Relaxed structures: Cu3Nb on amorphous SiO2

The learned potential PET-MAD made the oxide and the electrode by melting and quenching. DFT then relaxed the atoms toward forces of 0.1 eV/Å.

A periodic stack of oxide and electrode (Cu68Nb23O68Si34), relaxed in r2SCAN:
193
Lattice="10.5 0 0 0 10.5 0 0 0 26.3368" pbc="T T T"
O 6.63 6.848 0.028
Si 2.36 6.506 0.055
O 9.159 7.901 0.077
Si 5.187 7.645 0.164
O 4.14 0.873 0.268
O 1.911 4.97 0.359
O 8.469 2.326 0.552
Si 8.036 7.061 0.853
Si 2.977 1.729 0.983
O 6.622 0.462 1.109
O 1.974 7.562 1.228
O 8.789 5.71 1.427
Si 7.94 1.22 1.672
O 4.889 7.914 1.731
O 1.929 0.812 1.803
O 3.649 2.776 2.038
O 9.052 0.093 2.058
O 7.552 7.858 2.175
Si 6.062 7.998 2.8
Si 1.737 8.079 2.762
O 0.157 8.549 2.81
Si 9.106 5.344 2.964
O 7.513 1.896 3.105
Si 9.739 9.81 3.322
Si 1.884 0.421 3.377
O 10.32 4.293 3.443
O 2.515 9.398 3.36
O 2.321 6.828 3.637
O 6.061 9.406 3.566
Si 3.691 2.8 3.663
O 7.746 4.819 3.689
O 5.792 6.771 3.796
O 0.361 0.332 3.949
O 9.728 6.484 4.015
O 2.692 1.596 4.172
O 5.16 2.406 4.194
O 3.347 4.314 4.165
O 8.587 9.419 4.438
Si 6.669 1.946 4.494
Si 2.86 5.762 4.739
Si 10.475 5.244 4.828
Si 7.006 9.523 4.885
Si 7.724 4.595 5.308
O 6.732 0.554 5.357
Si 5.686 6.806 5.402
O 7.295 3.048 5.536
O 1.425 5.408 5.51
O 4.081 6.436 5.64
O 6.406 8.267 5.823
O 9.277 4.783 5.88
O 6.646 5.615 5.969
Cu 9.63 1.78 7.942
Cu 7.529 2.855 8.005
Cu 5.594 1.227 8.244
Cu 9.375 4.795 8.158
Cu 8.324 10.128 8.172
Cu 7.81 7.641 8.337
Cu 1.337 0.929 8.394
Cu 0.856 3.451 8.46
Cu 1.938 8.692 8.505
Cu 3.611 10.422 8.491
Cu 0.776 6.305 8.705
Cu 3.363 6.769 8.92
Cu 7.171 5.109 9.022
Cu 3.288 2.376 9.095
Cu 10.163 8.627 9.104
Cu 5.993 9.507 9.178
Cu 4.818 4.953 9.485
Cu 2.446 4.698 9.771
Cu 9.825 0.476 9.944
Cu 7.358 0.909 9.938
Cu 6.046 2.909 9.933
Nb 9.023 3.181 10.176
Cu 3.962 8.641 10.227
Nb 9.031 6.55 10.351
Cu 8.105 9.09 10.392
Nb 6.131 7.168 10.472
Cu 1.238 2.572 10.607
Cu 1.624 7.443 10.652
Nb 1.872 10.328 10.701
Nb 4.554 0.71 10.837
Cu 0.403 4.924 10.866
Cu 3.973 3.454 11.19
Cu 3.694 6.257 11.408
Nb 6.599 4.814 11.569
Nb 10.292 9.004 11.897
Nb 6.229 9.743 12.118
Cu 10.335 1.139 12.188
Nb 7.803 2.084 12.2
Cu 2.185 4.483 12.404
Cu 8.997 4.903 12.499
Nb 2.442 1.621 12.684
Nb 3.12 8.917 12.715
Cu 5.308 2.432 12.825
Nb 8.027 7.51 12.754
Nb 0.565 6.735 12.944
Cu 5.329 7.234 13.049
Cu 0.07 3.274 13.199
Cu 4.705 4.833 13.321
Cu 8.556 10.126 13.409
Cu 3.019 6.408 13.836
Cu 6.977 5.493 14.046
Nb 1.101 10.013 14.16
Nb 4.06 0.65 14.392
Cu 6.74 1.099 14.357
Cu 3.217 3.379 14.386
Cu 8.14 3.496 14.39
Cu 9.491 1.474 14.555
Cu 5.848 9.048 14.65
Cu 1.239 4.658 14.725
Cu 9.399 5.75 14.815
Cu 9.765 8.31 14.83
Cu 1.411 2.009 15.223
Nb 5.623 3.4 15.444
Cu 5.314 6.522 15.416
Cu 7.592 7.475 15.419
Cu 1.185 6.869 15.485
Nb 3.402 8.41 15.525
Cu 7.925 10.017 15.778
Cu 3.365 5.271 15.964
Nb 10.005 3.465 16.346
Cu 2.359 0.191 16.562
Nb 5.383 0.366 16.553
Cu 3.549 2.355 16.62
Cu 10.196 0.379 16.663
Nb 7.769 2.148 16.678
Nb 7.373 5.202 16.692
Cu 0.922 8.721 16.909
Cu 10.058 6.225 17.239
Cu 8.974 8.448 17.212
Nb 5.931 8.246 17.402
Cu 2.152 6.514 17.701
Cu 1.424 2.223 17.753
Cu 5.433 3.282 17.944
Cu 3.276 8.797 17.895
Cu 3.079 4.226 18.063
Cu 7.914 0.015 18.181
Nb 5.188 5.987 18.28
Cu 9.649 2.032 18.527
Cu 0.737 4.445 18.45
Cu 8.816 4.325 18.571
Cu 7.986 6.725 18.61
O 3.322 9.301 19.817
Si 4.698 8.3 20.035
O 5.716 5.852 20.288
O 9.993 8.263 20.321
O 7.994 10.193 20.342
O 4.616 3.563 20.393
O 3.183 1.37 20.483
O 5.706 9.422 20.719
Si 2.887 10.364 20.949
O 5.835 1.477 20.984
Si 8.655 8.87 21.07
Si 6.629 0.12 21.2
Si 4.388 2.181 21.191
O 1.324 10.124 21.213
Si 5.267 4.754 21.332
O 4.133 7.655 21.5
O 7.595 7.772 21.614
Si 0.401 8.87 21.573
O 6.446 4.047 22.3
O 9.57 9.475 22.308
O 3.765 10.126 22.303
O 4.043 5.07 22.402
O 1.112 7.736 22.474
O 7.229 0.167 22.708
O 3.941 2.494 22.727
Si 4.208 8.621 22.803
Si 7.044 7.551 23.15
O 5.723 8.487 23.397
Si 3.794 3.914 23.53
O 6.539 6.115 23.613
Si 6.513 4.528 23.886
O 8.387 7.77 24.011
Si 1.522 7.988 24.032
O 3.086 8.418 23.977
Si 7.632 0.645 24.193
O 8.64 1.912 24.229
O 2.343 4.051 24.24
O 5.083 4.058 24.548
O 0.337 8.941 24.649
O 6.217 0.949 24.937
O 7.736 4.138 24.904
O 1.503 6.734 25.029
Si 9.261 8.694 24.998
O 8.429 10.065 25.099
Si 8.831 3.014 25.415
O 10.36 3.626 25.433
Si 1.49 3.799 25.619
O 5.345 9.15 25.923
O 3.949 6.715 26.027
Si 5.567 0.23 26.238
O 2.083 2.425 26.193

A periodic stack of oxide and electrode (Cu68Nb23O68Si34), relaxed in r2SCAN:
193
Lattice="10.5 0 0 0 10.5 0 0 0 27.1768" pbc="T T T"
O 1.378 6.106 0.071
O 3.655 0.26 0.165
O 2.681 3.825 0.676
O 5.295 8.822 0.912
Si 6.686 8.029 1.062
O 10.044 7.811 1.165
Si 0.501 6.523 1.384
O 7.837 9.105 1.39
Si 4.261 9.956 1.408
O 10.139 5.18 1.7
O 1.655 1.604 1.959
O 3.003 9.139 2.027
O 10.035 10.373 2.005
Si 2.443 3.043 2.105
Si 9.29 8.938 2.077
O 6.541 6.892 2.24
O 5.002 0.561 2.333
O 9.865 2.561 2.589
O 1.459 7.009 2.609
Si 0.24 1.169 2.684
O 3.824 2.789 2.896
Si 10.386 4.083 2.881
O 3.991 6.819 2.938
O 1.504 3.975 3.041
Si 2.752 7.876 3.01
Si 5.474 7.215 3.417
Si 4.603 1.531 3.566
O 9.041 8.391 3.589
O 5.574 8.854 3.717
O 0.527 0.673 4.205
O 9.749 4.766 4.161
O 5.852 2.149 4.406
O 2.653 8.549 4.478
O 3.673 0.644 4.553
O 7.253 4.425 5.027
O 5.745 6.897 5.012
O 8.52 2.141 5.096
Si 8.824 8.275 5.199
Si 7.038 2.8 5.283
Si 5.845 8.539 5.322
Si 8.739 5.056 5.368
Si 3.217 9.808 5.353
O 8.807 6.681 5.617
Si 0.398 0.097 5.718
O 7.375 8.892 5.71
O 9.992 9.223 5.827
O 4.592 9.237 6.119
O 1.921 10.246 6.233
O 10.257 1.277 6.644
O 9.318 4.122 6.612
Si 8.941 2.405 6.75
O 7.137 2.503 6.931
Cu 3.152 7.833 8.303
Cu 3.487 5.404 8.394
Cu 9.875 4.974 8.459
Cu 3.794 2.875 8.637
Cu 1.471 3.825 8.557
Cu 10.102 7.54 8.702
Cu 6.017 1.824 8.753
Cu 10.042 1.873 8.756
Cu 7.694 6.192 9.003
Cu 9.901 9.922 9.02
Cu 5.438 7.105 9.15
Cu 6.123 9.716 9.233
Cu 5.526 4.533 9.257
Cu 1.773 9.493 9.646
Cu 4.098 0.563 9.719
Cu 1.958 1.677 9.819
Nb 7.922 3.533 9.82
Cu 8.017 0.777 9.93
Nb 1.727 6.422 9.936
Cu 8.149 8.54 9.932
Cu 3.987 8.761 10.329
Cu 2.764 4.025 10.5
Nb 10.435 3.288 10.827
Nb 9.666 6.05 10.775
Cu 0.13 0.629 10.945
Cu 10.433 8.588 11.038
Nb 4.984 2.694 11.071
Nb 4.1 6.179 11.239
Cu 6.18 8.149 11.264
Cu 6.058 0.169 11.449
Nb 6.756 5.465 11.41
Cu 2.653 0.027 11.775
Cu 2.137 8.022 11.953
Cu 8.516 10.21 12.086
Nb 7.335 2.425 12.256
Cu 8.387 7.766 12.28
Nb 2.155 2.612 12.575
Nb 1.552 5.173 12.72
Cu 4.347 8.769 12.707
Nb 9.18 4.665 12.824
Cu 9.772 1.691 12.981
Cu 0.437 9.966 13.011
Nb 4.381 4.157 13.254
Cu 5.552 6.765 13.448
Cu 6.634 9.202 13.475
Nb 4.555 0.788 13.57
Nb 0.223 7.403 13.694
Cu 6.835 4.684 13.905
Cu 3.202 6.685 14.017
Cu 2.458 9.131 14.131
Cu 7.478 0.767 14.414
Cu 1.641 0.931 14.398
Cu 0.466 3.199 14.446
Cu 9.005 9.359 14.371
Nb 7.842 6.909 14.628
Cu 8.475 3.106 14.767
Cu 6.02 2.727 14.874
Cu 10.137 5.359 15.209
Cu 3.547 2.479 15.251
Cu 9.79 1.142 15.387
Nb 4.829 8.538 15.373
Nb 2.221 4.686 15.807
Nb 4.988 5.235 15.79
Cu 0.569 9.575 15.751
Cu 7.291 9.312 16.085
Nb 1.952 7.392 16.292
Nb 5.498 0.698 16.358
Cu 7.635 4.724 16.433
Nb 3.06 10.376 16.37
Cu 1.307 2.026 16.498
Nb 9.368 7.598 16.479
Cu 7.842 1.904 16.735
Cu 9.877 3.464 16.756
Cu 6.659 7.085 16.96
Cu 9.288 10.304 17.338
Cu 5.718 3.12 17.415
Cu 0.167 5.638 17.577
Cu 4.252 6.95 17.596
Cu 3.391 2.26 17.66
Cu 3.759 4.564 18.042
Cu 5.511 8.978 17.972
Cu 1.272 0.237 18.162
Cu 1.446 3.738 18.216
Cu 7.079 0.343 18.395
Cu 6.019 5.324 18.412
Cu 8.439 6.103 18.378
Nb 0.292 8.283 18.387
Cu 7.964 8.566 18.509
Cu 2.975 8.826 18.456
Cu 2.186 6.271 18.649
Cu 4.502 0.475 18.796
O 0.2 3.17 19.902
O 5.968 5.683 20.839
O 4.783 0.885 20.948
O 8.452 4.34 20.875
O 2.344 2.222 21.038
O 0.273 0.567 21.111
Si 0.745 2.111 21.091
Si 10.046 4.162 21.078
O 0.052 8.296 21.075
O 4.613 3.525 21.489
Si 7.46 5.451 21.532
O 0.181 5.618 21.454
Si 3.842 2.135 21.561
O 8.347 6.788 21.716
Si 9.957 6.994 21.911
Si 0.191 9.699 21.971
Si 5.248 4.858 22.12
O 0.026 3.072 22.221
Si 4.852 0.213 22.474
O 4.13 9.275 22.593
O 9.308 9.68 22.848
O 6.729 4.759 22.854
O 1.513 9.543 22.894
O 3.864 1.428 23.04
O 4.143 5.485 23.091
O 6.258 0.276 23.262
O 10.151 7.37 23.502
Si 2.869 9.031 23.617
O 2.791 7.474 24.037
Si 9.197 8.585 24.08
O 7.775 7.864 24.345
O 10.49 1.511 24.396
Si 3.838 6.306 24.466
Si 6.391 0.4 24.899
O 5.247 6.989 24.904
O 3.192 9.883 24.938
O 7.876 0.964 25.267
O 9.645 9.523 25.344
Si 9.481 0.665 25.423
O 5.11 1.247 25.437
Si 6.521 7.861 25.381
O 6.154 9.428 25.518
O 3.186 5.31 25.58
O 2.404 1.746 25.651
Si 0.848 2.174 25.673
Si 3.606 0.682 25.81
O 0.946 3.789 25.893
Si 2.059 4.752 26.645
O 10.28 1.374 26.699
O 6.983 7.299 26.823

A periodic stack of oxide and electrode (Cu68Nb23O68Si34), relaxed in r2SCAN:
193
Lattice="10.5 0 0 0 10.5 0 0 0 27.3109" pbc="T T T"
Si 2.848 5.255 0.101
O 0.531 1.997 0.245
Si 1.462 9.462 0.307
O 1.298 5.435 0.581
Si 0.203 6.639 0.58
O 0.985 8.021 0.801
O 3.686 4.408 1.226
Si 3.721 2.774 1.373
O 6.234 8.155 1.353
O 1.471 10.463 1.575
Si 1.024 1.518 1.729
O 9.593 6.584 1.751
O 2.337 2.37 2.127
O 4.952 2.087 2.155
O 6.793 0.091 2.411
Si 6.666 8.967 2.688
O 10.324 1.687 2.816
Si 6.018 1.352 3.124
Si 9.242 7.15 3.226
O 8.135 8.37 3.169
O 6.923 2.569 3.711
O 5.368 8.764 3.688
O 8.537 5.94 4.027
O 0.192 7.373 4.002
O 2.952 10.387 4.211
O 10.17 3.815 4.349
O 5.374 0.654 4.443
Si 10.157 2.185 4.362
Si 4.466 9.802 4.586
O 4.49 4.295 4.865
O 0.962 1.608 5.096
Si 9.247 4.94 5.066
O 2.234 5.691 5.146
O 8.78 1.773 5.19
Si 7.417 2.736 5.258
Si 1.005 6.754 5.306
Si 2.325 0.831 5.416
O 3.488 1.877 5.809
O 8.013 4.168 5.768
Si 3.688 5.371 5.878
Si 4.51 3.093 5.991
O 10.261 5.852 6.015
O 4.168 9.177 6.048
O 1.622 7.975 6.128
O 6.068 2.569 6.205
O 4.409 6.606 6.499
O 2.005 10.396 6.701
Si 2.745 8.902 6.938
O 3.681 4.096 7.053
Cu 9.866 5.99 8.107
Cu 5.124 7.502 8.062
Cu 8.398 2.148 8.644
Cu 6.087 0.999 8.672
Cu 8.268 7.677 8.657
Cu 2.555 3.882 8.813
Cu 9.2 10.244 8.801
Cu 4.317 9.881 8.907
Cu 0.277 1.81 8.956
Cu 1.814 10.493 9.012
Cu 3.692 1.705 9.121
Cu 8.109 4.529 9.175
Cu 2.672 8.201 9.159
Cu 0.108 8.353 9.209
Cu 0.207 4.133 9.504
Cu 3.814 5.968 9.514
Cu 1.349 6.272 9.474
Cu 6.607 9.151 9.55
Cu 6.537 6.407 9.806
Cu 6.583 2.797 10.208
Cu 7.751 0.622 10.447
Cu 4.375 3.59 10.534
Cu 4.767 8.092 10.508
Nb 9.338 6.215 10.689
Cu 8.666 8.785 10.838
Nb 9.248 2.684 11.043
Nb 0.041 0.177 11.089
Nb 4.989 0.707 11.121
Nb 1.918 2.062 11.118
Cu 2.634 9.737 11.231
Nb 2.13 4.683 11.314
Cu 4.873 5.868 11.615
Cu 2.739 7.279 11.604
Cu 0.465 8.054 11.597
Nb 7.287 4.751 11.869
Cu 6.807 7.511 11.967
Cu 6.989 9.893 12.332
Cu 7.166 1.998 12.494
Cu 10.155 4.496 12.616
Nb 4.965 3.368 13.011
Nb 4.491 8.886 12.981
Cu 9.255 9.497 13.137
Cu 3.03 0.851 13.179
Cu 1.196 6.393 13.32
Nb 8.975 6.875 13.444
Nb 10.273 1.605 13.499
Cu 3.485 5.562 13.484
Nb 1.879 3.492 13.696
Nb 1.503 9.171 13.714
Cu 5.452 0.75 13.808
Nb 6.148 6.007 14.058
Nb 8.282 3.708 14.311
Cu 7.805 0.706 14.364
Nb 6.67 8.637 14.765
Cu 10.322 5.154 14.997
Nb 3.609 7.59 15.03
Cu 3.584 2.125 15.229
Cu 1.507 0.654 15.35
Cu 6.123 2.566 15.262
Cu 3.896 10.206 15.361
Cu 0.529 7.479 15.502
Cu 4.339 4.515 15.617
Cu 2.109 5.494 15.567
Nb 9.389 9.653 15.694
Nb 0.703 3.013 15.966
Nb 8.498 6.68 16.037
Cu 8.759 1.858 16.265
Cu 6.737 4.477 16.427
Nb 6.373 0.367 16.619
Cu 5.744 6.658 16.592
Nb 2.034 9.054 16.92
Cu 9.054 4.184 17.099
Cu 4.901 8.735 17.14
Cu 4.662 2.536 17.342
Cu 0.546 5.752 17.414
Cu 0.164 0.655 17.515
Cu 2.338 1.656 17.512
Cu 2.631 4.106 17.515
Cu 3.235 6.608 17.519
Cu 7.409 8.539 17.532
Cu 9.94 8.265 17.759
Cu 4.063 0.25 18.074
Cu 4.999 4.842 18.061
Nb 7.103 2.445 18.243
Cu 8.493 0.162 18.289
Cu 7.445 5.895 18.262
Cu 0.389 3.044 18.441
Cu 1.409 7.606 18.985
Cu 3.584 8.602 19.089
Cu 6.125 10.036 19.082
Cu 1.741 10.226 19.176
Si 9.526 0.854 20.217
O 6.743 2.438 20.208
O 10.255 2.432 20.381
O 0.244 10.287 20.811
O 0.467 7.492 21.009
O 0.923 4.753 21.199
O 5.893 0.118 21.283
O 8.461 0.912 21.5
Si 6.925 1.445 21.45
Si 0.149 3.362 21.647
Si 0.267 8.973 21.774
Si 0.974 6.21 21.932
O 4.149 8.711 22.317
O 2.464 6.635 22.435
O 9.334 8.887 22.476
O 1.081 2.462 22.636
O 9.38 3.862 22.565
Si 5.394 9.716 22.575
O 1.538 9.052 22.795
O 6.578 2.075 22.922
O 6.695 8.851 23.004
Si 2.838 8.096 23.074
O 10.457 6.151 23.202
Si 8.2 8.942 23.603
O 4.907 0.275 23.713
Si 9.784 4.809 23.84
Si 5.695 1.624 24.206
Si 0.986 2.546 24.253
O 8.328 10.295 24.467
O 0.475 4.043 24.636
O 8.423 7.705 24.579
O 4.785 2.857 24.712
O 3.101 7.926 24.659
O 8.562 5.162 24.83
O 10.428 1.533 24.903
O 2.377 2.148 24.922
O 6.466 1.195 25.562
Si 3.53 2.92 25.726
Si 8.533 6.557 25.676
Si 7.703 0.234 25.896
O 3.034 4.428 26.024
Si 3.637 8.045 26.184
O 5.222 8.288 26.154
Si 10.31 1.062 26.438
O 9.932 6.64 26.476
O 0.417 10.061 26.534
O 7.288 6.736 26.695
O 8.742 1.081 26.779
O 7.425 9.413 26.762
O 2.913 9.29 26.924
O 3.42 6.722 27.086
Si 6.526 8.122 27.082
O 3.786 2.196 27.157

A periodic stack of oxide and electrode (Cu68Nb23O68Si34), relaxed in r2SCAN:
193
Lattice="10.5 0 0 0 10.5 0 0 0 26.5385" pbc="T T T"
Si 1.501 2.004 0.008
O 3.537 8.452 0.112
Si 7.467 3.768 0.17
O 6.16 4.705 0.265
O 0.101 2.478 0.678
O 8.793 4.459 0.781
Si 4.676 5.109 0.756
O 8.292 8.536 0.833
O 7.255 2.397 0.994
O 2.688 1.956 1.069
O 0.822 4.941 1.295
Si 10.138 3.84 1.427
O 4.67 6.535 1.526
Si 3.586 7.738 1.587
O 4.124 4.003 1.783
O 2.128 7.147 1.935
O 5.068 1.535 2.049
Si 3.755 2.476 2.159
O 10.008 7 2.241
Si 9.161 8.37 2.181
Si 0.91 6.194 2.333
O 10.208 9.594 2.288
Si 6.582 1.977 2.401
O 3.983 8.812 2.708
O 9.919 3.583 3.018
O 7.484 0.827 3.106
O 1.099 1.029 3.322
O 8.128 8.503 3.421
O 6.49 3.224 3.463
O 3.196 2.447 3.673
O 7.53 5.967 3.743
Si 0.27 10.195 3.674
O 1.065 5.495 3.801
Si 4.483 8.948 4.243
Si 0.171 4.223 4.322
Si 7.263 7.493 4.316
O 5.744 7.947 4.439
Si 1.944 1.806 4.482
O 1.11 9.123 4.517
O 4.883 10.49 4.5
Si 8.128 0.748 4.614
O 9.57 0.115 4.665
O 1.063 3.076 5.038
Si 6.774 3.075 5.061
O 8.187 2.274 5.186
Si 8.085 5.517 5.238
O 9.543 4.846 5.315
O 3.392 8.631 5.376
O 2.288 0.688 5.611
O 7.145 10.456 5.622
O 5.622 2.173 5.737
Si 5.618 0.533 5.843
O 6.969 4.486 5.822
O 7.934 7.067 5.794
Si 2.046 9.5 5.858
O 5.074 0.112 7.27
Cu 1.512 6.246 7.304
Cu 4.714 4.688 7.887
Cu 1.659 8.644 7.946
Cu 9.946 7.347 7.955
Cu 9.958 9.905 8.197
Cu 8.595 1.871 8.48
Cu 7.776 8.495 8.546
Cu 4.625 9.024 8.466
Cu 4.977 2.265 8.584
Cu 6.61 0.246 8.679
Cu 10.347 4.918 8.694
Cu 3.555 6.769 8.673
Cu 2.645 0.126 8.901
Cu 6.908 3.982 8.865
Cu 2.397 4.633 8.873
Cu 5.878 6.521 9.271
Cu 8.209 6.032 9.355
Cu 0.41 1.459 9.514
Cu 1.21 6.874 9.593
Cu 2.827 2.436 9.779
Cu 9.439 8.005 10.248
Nb 8.603 0.085 10.31
Cu 4.727 0.46 10.297
Cu 8.973 3.415 10.33
Nb 4.706 4.176 10.339
Cu 0.828 9.535 10.252
Cu 6.722 2.218 10.54
Cu 0.859 3.669 10.623
Nb 6.232 8.808 10.629
Nb 3.309 8.493 10.677
Cu 9.938 5.664 10.988
Cu 2.839 5.806 11.087
Cu 2.504 0.696 11.287
Cu 7.027 4.673 11.291
Cu 7.695 6.957 11.622
Cu 5.246 6.537 11.715
Cu 0.875 7.671 11.836
Cu 0.274 0.777 11.873
Cu 4.645 2.059 12.126
Cu 2.712 3.472 12.117
Cu 6.578 0.436 12.154
Cu 8.7 1.837 12.4
Nb 8.889 9.343 12.55
Cu 4.196 9.92 12.562
Cu 8.945 4.381 12.801
Cu 1.088 5.432 12.75
Cu 4.612 4.618 13.066
Cu 9.514 6.774 13.124
Cu 1.723 9.594 13.099
Nb 3.177 7.256 13.224
Nb 0.464 2.96 13.385
Nb 6.652 3.039 13.484
Nb 6.123 8.537 13.523
Nb 2.726 1.331 13.943
Nb 7.039 5.772 14.003
Cu 10.254 0.512 14.24
Cu 5.292 0.694 14.238
Cu 7.794 0.542 14.321
Cu 0.824 7.8 14.43
Cu 2.491 4.396 14.483
Nb 8.759 8.517 15.037
Cu 4.516 6.02 15.084
Nb 8.953 2.899 15.224
Cu 4.452 2.99 15.161
Nb 10.284 5.332 15.155
Nb 3.763 8.914 15.213
Nb 1.371 2.279 15.939
Cu 2.211 6.462 15.893
Cu 6.462 9.825 15.92
Cu 6.49 1.857 15.951
Cu 6.185 7.464 16.056
Nb 1.257 9.991 16.064
Nb 6.434 4.554 16.273
Cu 8.23 6.431 16.481
Nb 4.024 0.642 16.555
Nb 9.111 0.273 16.773
Cu 3.499 4.508 16.811
Nb 10.468 7.643 17.093
Cu 1.084 4.626 17.318
Cu 4.162 6.883 17.322
Cu 9.126 4.501 17.397
Cu 5.054 2.734 17.721
Cu 7.876 8.615 17.695
Cu 7.711 2.577 17.827
Cu 5.221 8.976 17.812
Cu 2.782 8.925 17.929
Nb 10.275 2.19 17.982
Cu 6.583 0.461 18.056
Cu 2.095 0.839 18.31
Cu 1.99 6.649 18.364
Nb 0.201 9.551 18.704
O 4.888 3.768 19.61
O 10.284 2.963 20.504
O 2.602 2.031 20.577
O 7.391 2.912 20.593
Si 3.669 3.324 20.677
O 2.353 4.337 20.832
Si 6.042 3.802 20.851
Si 1.345 3.036 21.09
O 10.46 9.064 21.087
Si 8.835 2.451 21.226
O 9.012 0.837 21.306
O 6.475 5.303 21.261
O 8.62 6.86 21.316
O 4.843 3.226 21.857
Si 9.697 7.846 21.991
Si 7.378 6.254 22.207
Si 9.79 10.23 22.161
O 1.13 2.79 22.666
O 8.717 2.95 22.74
O 8.902 9.035 22.828
O 6.566 7.495 22.852
O 0.162 7.02 22.992
O 0.216 0.34 23.337
O 8.005 5.386 23.414
O 2.334 4.811 23.691
Si 8.681 4.019 23.943
Si 1.215 3.687 24.001
Si 6.222 8.275 24.229
O 4.846 9.202 24.207
O 10.229 4.254 24.337
O 3.269 7.154 24.277
Si 0.35 7.35 24.597
O 1.104 8.782 24.67
Si 2.67 5.807 24.91
O 7.35 9.14 24.939
Si 0.463 10.243 24.859
O 7.798 3.44 25.151
Si 4.178 8.092 25.218
O 1.806 2.991 25.309
O 9.393 7.489 25.274
O 1.202 6.282 25.441
O 5.605 7.254 25.362
O 9.565 10.124 25.648
O 1.429 0.579 25.803
Si 8.635 8.819 25.829
O 3.629 5.207 26.046
